Relaxed structures: amorphous Sb22Ge15Se63

A learned potential made each cell by melting and quenching, and set its density. DFT then relaxed only the atoms.

A cell of the glass (Ge12Sb18Se51), relaxed in r2SCAN-D3:
81
Lattice="13.6565 0 0 0 13.6565 0 0 0 13.6565" pbc="T T T"
Se 8.499 4.233 0.41
Ge 11.808 13.065 0.361
Se 0.641 4.205 0.775
Sb 4.224 12.434 0.753
Se 6.292 10.727 0.989
Se 9.696 0.338 1.069
Se 2.22 10.869 1.056
Se 13.172 1.141 1.178
Se 0.114 7.858 1.229
Sb 2.114 6.251 1.407
Ge 10.103 10.202 1.475
Se 12.327 11.059 1.497
Se 5.293 5.425 1.962
Se 10.028 7.99 2.248
Ge 11.226 1.506 2.512
Se 10.938 3.852 2.72
Se 6.59 1.799 2.846
Sb 7.426 4.221 2.798
Sb 1.424 12.42 3.033
Se 8.809 11.354 3.091
Sb 3.973 2.213 3.372
Se 4.041 13.096 3.366
Se 4.703 8.782 3.474
Se 2.206 5.624 3.935
Ge 4.463 6.466 4.013
Se 1.015 1.903 4.108
Sb 8.697 9.011 4.267
Se 11.535 0.501 4.672
Se 1.236 10.584 4.825
Sb 11.146 3.974 5.332
Sb 3.745 10.275 5.336
Se 13.355 6.948 5.536
Se 9.653 6.106 5.64
Se 7.534 13.095 5.562
Se 8.801 2.93 5.84
Se 5.835 5.489 5.755
Se 10.726 9.757 5.759
Ge 9.52 0.683 5.948
Se 4.228 2.082 5.985
Ge 1.87 1.956 6.211
Ge 11.307 7.593 6.471
Se 3.297 7.931 6.928
Se 6.832 9.644 7.249
Se 1.099 3.825 7.567
Sb 4.196 5.319 7.695
Sb 0.94 7.386 7.833
Se 1.223 0.289 7.856
Sb 7.259 12.195 7.962
Se 4.764 12.825 7.98
Se 10.375 0.389 8.144
Se 0.154 9.894 8.135
Se 7.228 2.785 8.924
Sb 9.813 2.848 8.879
Se 11.22 7.136 8.865
Ge 1.527 2.182 9.234
Se 10.185 10.665 9.268
Se 5.929 6.455 9.443
Sb 7.66 8.622 9.465
Sb 4.056 10.845 9.487
Ge 12.116 9.211 9.655
Se 3.874 2.454 9.798
Se 6.467 10.63 10.762
Se 0.201 2.377 11.134
Ge 7.47 2.287 11.233
Se 1.454 6.316 11.226
Se 2.941 12.344 11.295
Se 9.801 2.171 11.448
Sb 9.691 12.066 11.403
Ge 4.09 0.794 11.543
Se 6.412 0.202 11.708
Se 12.15 12.792 11.708
Se 12.94 9.316 11.835
Sb 4.844 6.368 11.861
Se 3.569 8.665 12.211
Sb 2.084 3.799 12.321
Sb 13 6.816 12.612
Se 6.549 3.857 12.796
Se 7.019 7.483 12.794
Ge 5.712 9.425 12.847
Se 9.436 9.917 12.867
Se 3.163 1.523 13.591

A cell of the glass (Ge12Sb18Se51), relaxed in r2SCAN-D3:
81
Lattice="13.6565 0 0 0 13.6565 0 0 0 13.6565" pbc="T T T"
Se 3.798 7.869 0.741
Se 1.776 3.886 0.918
Sb 4.541 10.325 1.1
Se 10.82 7.165 1.221
Se 0.351 12.747 1.211
Sb 0.162 5.804 1.422
Ge 11.705 9.351 1.509
Se 10.572 1.04 1.719
Se 9.848 10.756 1.73
Se 6.836 1.582 1.871
Se 6.194 5.266 2.166
Se 3.438 0.779 2.269
Se 12.014 4.441 2.618
Ge 4.764 7.102 2.767
Ge 1.973 12.694 2.925
Ge 8.774 1.489 3.127
Sb 3.098 3.871 3.212
Se 3.005 10.603 3.218
Sb 13.182 2.207 3.443
Se 12.875 9.412 3.605
Se 6.005 8.885 3.749
Sb 5.428 0.454 3.959
Sb 12.207 11.941 3.977
Se 2.978 6.362 4.112
Sb 8.162 7.443 4.157
Se 9.038 3.527 4.317
Ge 6.808 4.274 4.293
Se 8.682 13.298 4.661
Se 0.789 12.877 4.947
Se 1.306 3.294 4.982
Se 5.316 2.733 5.298
Se 11.789 2.171 5.755
Se 8.905 9.271 5.802
Se 7.027 5.947 5.936
Se 11.571 6.08 5.935
Se 3.743 0.158 6.212
Ge 10.376 0.3 6.211
Sb 11.39 8.688 6.236
Se 11.592 11.878 6.533
Se 1.052 9.326 6.621
Sb 4.068 11.345 6.628
Se 6.542 11.321 7.461
Se 4.364 7.673 7.55
Sb 6.851 0.254 7.675
Se 1.182 5.569 8.026
Ge 2.069 7.728 8.047
Ge 12.52 6.077 8.108
Se 9.43 0.545 8.342
Sb 0.338 10.437 8.884
Se 11.762 8.185 9.002
Se 11.617 4.156 9.19
Se 2.944 11.669 9.154
Se 6.756 3.76 9.402
Se 2.882 0.347 9.535
Sb 0.329 0.858 9.566
Se 7.449 7.552 9.593
Sb 4.936 8.254 10.022
Se 1.662 8.651 10.218
Se 6.188 13.564 10.16
Se 1.294 2.885 10.865
Ge 6.877 2.011 11.011
Se 3.848 6.084 11.031
Ge 12.879 4.017 11.214
Se 9.922 10.621 11.183
Ge 5.844 4.889 11.313
Se 13.546 12.704 11.409
Sb 7.397 10.36 11.588
Se 9.112 1.571 11.659
Se 9.634 5.376 11.772
Ge 7.604 6.568 11.775
Se 13.485 6.12 12.221
Sb 11.255 7.718 12.336
Se 3.081 10.911 12.643
Se 5.484 2.981 12.682
Se 12.102 2.54 12.857
Sb 1.99 13.25 12.873
Se 7.509 8.359 13.328
Se 13.074 9.573 13.29
Sb 9.962 12.317 13.255
Se 7.368 12.214 13.444
Sb 9.699 3.163 13.633

A cell of the glass (Ge12Sb18Se51), relaxed in r2SCAN-D3:
81
Lattice="13.6565 0 0 0 13.6565 0 0 0 13.6565" pbc="T T T"
Se 3.97 0.426 0.039
Ge 1.696 2.587 0.165
Se 12.531 11.165 0.21
Se 7.121 1.88 0.283
Se 9.769 4.711 0.329
Ge 11.713 3.403 0.48
Se 8.595 8.052 0.501
Se 12.145 7.467 0.679
Se 8.493 11.868 0.796
Sb 1.359 11.155 1.113
Sb 5.676 7.771 1.37
Se 6.812 5.465 1.745
Ge 12.231 9.521 1.887
Ge 8.627 9.849 2.022
Se 0.671 13.48 2.288
Sb 4.564 4.503 2.448
Se 12.221 2.794 2.743
Se 3.611 6.853 2.806
Se 0.611 9.558 3.039
Se 0.235 6.107 3.213
Se 6.708 9.212 3.305
Se 3.847 11.645 3.341
Sb 10.105 0.405 3.368
Se 10.513 9.996 3.47
Se 8.597 2.554 3.627
Se 9.942 6.122 3.6
Ge 11.939 4.926 3.842
Ge 2.086 13.109 4.083
Se 8.124 12.643 4.432
Sb 6.896 1.193 5.072
Se 2.937 1.407 5.052
Se 6.349 4.684 5.435
Se 11.528 0.608 5.514
Sb 3.247 10.326 5.503
Ge 0.586 6.075 5.569
Sb 8.937 5.033 5.77
Se 1.161 11.846 5.895
Se 2.699 5.063 5.969
Se 12.374 4.699 6.199
Sb 5.893 7.016 6.527
Se 0.489 8.247 6.462
Se 8.417 7.44 6.738
Se 5.119 11.692 6.728
Sb 9.748 13.258 7.096
Se 8.023 1.549 7.374
Se 11.301 9.648 7.367
Sb 2.673 0.604 7.529
Se 0.563 2.234 7.861
Ge 2.261 3.919 8.015
Se 4.191 2.617 8.335
Sb 12.546 7.673 8.491
Se 5.288 5.751 8.744
Ge 4.794 10.871 8.927
Se 11.368 0.359 9.037
Se 2.813 9.541 8.979
Se 9.738 10.302 8.987
Se 6.555 9.339 9.343
Se 1.511 5.324 9.778
Sb 8.334 5.645 9.941
Se 4.895 13.019 9.998
Se 8.509 3.082 10.498
Se 13.071 9.38 10.456
Sb 13.544 3.382 10.589
Sb 4.986 7.591 10.557
Sb 10.756 12.123 10.629
Se 10.706 6.461 10.904
Se 8.258 12.888 10.909
Ge 1.678 9.623 11.198
Se 1.62 1.75 11.484
Se 1.594 12 11.569
Se 6.876 6.365 11.914
Ge 3.905 12.368 12.038
Sb 5.18 2.305 12.314
Sb 7.678 10.734 12.264
Sb 10.722 8.546 12.467
Ge 8.971 2.831 12.796
Se 5.058 10.461 12.806
Se 2.226 8.329 12.95
Se 10.924 1.432 13.059
Se 13.599 4.514 13.165
Se 3.738 4.233 13.465

A cell of the glass (Ge12Sb18Se51), relaxed in r2SCAN-D3:
81
Lattice="13.6565 0 0 0 13.6565 0 0 0 13.6565" pbc="T T T"
Se 11.334 5.53 0.357
Se 0.348 8.513 0.829
Sb 6.814 13.386 0.819
Sb 4.105 2.397 0.863
Se 8.696 1.628 0.969
Se 7.577 8.23 1.051
Se 5.876 4.329 1.235
Sb 11.123 9.856 1.287
Se 2.043 11.74 1.584
Se 12.163 3.908 1.854
Se 3.73 7.57 1.985
Se 0.81 4.416 2.08
Se 9.275 11.587 2.081
Se 4.954 0.916 2.73
Ge 5.924 8.456 2.685
Sb 1.733 9.549 2.779
Sb 7.412 2.999 2.897
Se 8.77 5.23 2.853
Se 5.371 10.718 3.189
Se 12.113 10.106 3.734
Se 1.006 1.52 3.977
Se 3.594 4.128 4.087
Se 11.961 6.355 4.236
Ge 3.932 6.452 4.211
Ge 10.07 11.224 4.242
Se 6.176 7.113 4.615
Sb 1.026 4.058 4.658
Ge 10.1 4.939 4.769
Se 10.495 2.651 5.057
Se 7.112 13.285 5.118
Ge 6.545 10.932 5.244
Se 8.567 9.72 5.407
Se 2.938 12.103 5.386
Se 2.21 7.403 5.463
Se 10.798 12.939 5.645
Sb 0.648 13.372 5.774
Sb 5.024 1.312 6.011
Sb 11.051 7.891 6.106
Se 6.62 3.178 6.414
Se 9.454 5.95 6.849
Ge 8.851 13.606 6.902
Se 5.499 10.139 7.211
Se 13.36 8.024 7.351
Sb 9.25 2.576 7.456
Ge 3.953 11.919 7.525
Se 5.235 6.349 7.769
Se 1.409 0.929 7.913
Sb 2.755 7.072 8.092
Se 5.057 0.165 8.358
Se 1.519 4.747 8.361
Se 11.427 1.232 8.509
Se 8.687 12.068 8.687
Se 12.532 11.751 8.873
Ge 12.607 9.377 9.141
Se 2.613 10.99 9.267
Se 10.291 8.904 9.393
Ge 1.004 12.743 9.371
Ge 5.388 5.494 9.969
Se 7.992 1.729 10.216
Se 11.217 5.01 10.195
Se 4.554 3.286 10.267
Sb 9.976 0.021 10.41
Ge 2.528 4.518 10.512
Sb 13.387 2.354 10.665
Se 7.049 9.085 10.663
Se 7.55 5.71 10.767
Se 3.518 6.622 11.085
Se 13.505 8.323 11.094
Sb 6.273 11.552 11.077
Sb 11.062 7.335 11.329
Se 1.027 0.131 11.475
Sb 7.781 3.369 12.288
Se 1.154 3.919 12.287
Ge 10.467 4.016 12.274
Se 11.612 1.931 12.503
Se 8.321 12.118 12.521
Se 5.306 0.893 12.709
Sb 5.78 8.334 12.75
Sb 0.804 10.723 13.09
Se 4.772 10.714 13.094
Se 12.153 11.767 13.546

A cell of the glass (Ge12Sb18Se51), relaxed in r2SCAN-D3:
81
Lattice="13.6565 0 0 0 13.6565 0 0 0 13.6565" pbc="T T T"
Se 1.245 5.667 0.474
Se 7.908 6.235 0.571
Se 4.579 3.959 0.845
Se 11.539 11.746 0.961
Se 4.082 7.759 1.144
Se 11.762 7.861 1.171
Ge 6.876 11.672 1.429
Se 9.534 2.648 1.506
Se 1.417 9.936 1.602
Se 7.344 9.407 1.697
Sb 12.933 1.81 1.772
Se 4.626 12.184 2.107
Se 1.106 13.607 2.113
Sb 3.157 5.667 2.254
Ge 13.536 11.582 2.285
Se 8.503 12.892 2.663
Se 0.73 3.411 3.165
Sb 5.196 8.913 3.184
Sb 0.447 8.625 3.663
Se 11.555 1.104 3.935
Sb 10.272 3.37 3.92
Se 6.363 6.784 4.17
Se 3.861 2.137 4.537
Se 9.576 9.227 4.476
Se 13.163 10.937 4.54
Ge 8.53 11.442 4.539
Sb 5.297 13.484 4.508
Se 7.979 2.423 4.669
Sb 1.361 1.455 4.884
Se 2.555 8.393 5.067
Se 3.267 12.041 5.337
Se 6.44 10.944 5.373
Se 12.958 6.261 5.729
Sb 1.925 5.862 5.787
Sb 7.565 8.141 6.047
Se 9.885 12.511 6.149
Se 9.459 6.327 6.645
Sb 10.838 10.152 6.697
Se 1.089 3.093 6.948
Ge 7.505 2.528 7.004
Sb 12.105 3.136 6.985
Se 2.363 13.19 7.16
Se 6.282 0.479 7.35
Se 5.868 4.136 7.445
Sb 4.161 2.046 7.615
Se 12.109 0.724 7.952
Ge 13.211 6.362 8.116
Se 1.882 6.609 8.263
Se 5.254 7.14 8.318
Se 9.232 3.13 8.534
Se 8.975 9.715 8.469
Sb 9.674 7.264 9.072
Se 12.283 4.476 9.206
Se 12.145 8.134 9.19
Se 5.881 11.073 9.163
Se 2.482 9.718 9.307
Ge 10.398 1.232 9.494
Ge 4.736 9.098 9.622
Sb 3.484 12.138 9.639
Se 0.633 13.17 10.223
Se 8.892 13.215 10.151
Se 4.172 1.513 10.288
Sb 1.608 1.974 10.382
Sb 5.537 5.894 10.62
Se 2.992 5.116 10.859
Se 11.344 1.908 11.527
Se 5.465 8.245 11.709
Se 13.592 9.861 11.774
Se 7.545 2.724 12.218
Se 9.757 9.199 12.208
Se 10.731 5.19 12.3
Sb 9.155 0.633 12.519
Se 3.448 11.483 12.501
Sb 0.917 12.133 12.593
Se 6.77 12.34 12.828
Se 1.661 2.066 12.972
Ge 2.753 4.212 13.04
Ge 11.816 9.733 13.337
Ge 9.97 7.15 13.414
Ge 8.901 4.209 13.474
Ge 4.582 13.546 13.459

A cell of the glass (Ge13Sb18Se52), relaxed in r2SCAN-D3:
83
Lattice="13.7605 0 0 0 13.7605 0 0 0 13.7605" pbc="T T T"
Sb 9.889 8.394 0.087
Se 3.864 12.661 0.066
Se 12.17 2.077 0.184
Sb 11.865 4.782 0.434
Se 1.976 7.135 0.361
Sb 4.929 2.586 0.459
Se 0.602 11.022 0.584
Ge 5.846 11.175 0.828
Se 5.472 5.099 0.924
Se 10.202 10.81 0.949
Se 9.481 4.402 1.402
Sb 2.868 5.114 1.691
Se 7.951 0.757 1.93
Se 11.485 7.445 1.999
Ge 13.015 2.284 2.384
Se 4.591 9.495 2.418
Se 13.504 4.611 2.472
Sb 10.376 13.72 2.537
Se 1.164 0.988 2.88
Ge 9.681 6.204 2.942
Se 7.655 7.412 2.864
Se 4.562 2.202 3.041
Sb 6.618 3.642 3.648
Se 0.976 8.525 3.77
Se 11.227 1.974 3.881
Ge 7.413 0.058 4.136
Sb 8.479 9.608 4.143
Sb 3.278 7.847 4.204
Ge 5.833 10.313 4.267
Se 5.391 12.655 4.304
Se 12.936 11.932 4.615
Se 9.399 12.694 4.774
Ge 0.6 0.014 5.013
Se 10.081 5.446 5.145
Se 5.642 5.486 5.221
Sb 12.579 6.147 5.366
Se 2.19 3.49 5.547
Se 7.069 1.897 5.624
Se 12.042 8.702 5.742
Se 4.525 9.389 6.029
Se 2.444 12.708 5.957
Sb 0.749 10.628 6.227
Ge 3.923 4.709 6.646
Se 13.228 1.258 6.718
Se 8.144 9.27 6.689
Ge 0.579 3.272 7.308
Sb 9.554 1.505 7.406
Ge 10.41 9.143 7.397
Se 2.706 6.514 7.548
Se 12.73 4.979 7.724
Se 10.987 11.388 8.004
Se 5.065 3.207 8.073
Se 8.947 3.943 8.398
Se 6.803 6.678 8.547
Se 13.237 11.228 8.549
Se 7.746 0.112 8.568
Sb 3.233 1.401 8.88
Se 10.673 7.388 8.98
Se 11.432 1.305 9.404
Se 1.432 3.131 9.527
Sb 3.983 7.901 9.451
Se 5.037 11.388 9.927
Ge 8.536 7.5 9.99
Sb 6.729 4.551 10.1
Sb 10.483 3.461 10.504
Se 8.673 9.831 10.452
Se 1.664 8.387 10.577
Se 1.765 12.709 10.652
Sb 9.202 13.613 10.744
Se 4.67 1.355 11.01
Se 4.439 6.078 11.263
Ge 6.72 10.712 11.463
Ge 3.976 12.866 11.48
Se 8.5 5.938 11.738
Sb 1.841 6.094 11.757
Se 8.731 2.165 11.916
Se 12.138 12.689 12.021
Se 11.969 8.709 12.317
Se 7.383 12.691 12.56
Se 5.836 9.258 13.036
Sb 0.754 13.258 13.04
Ge 12.216 10.795 13.406
Se 2.464 3.212 13.688
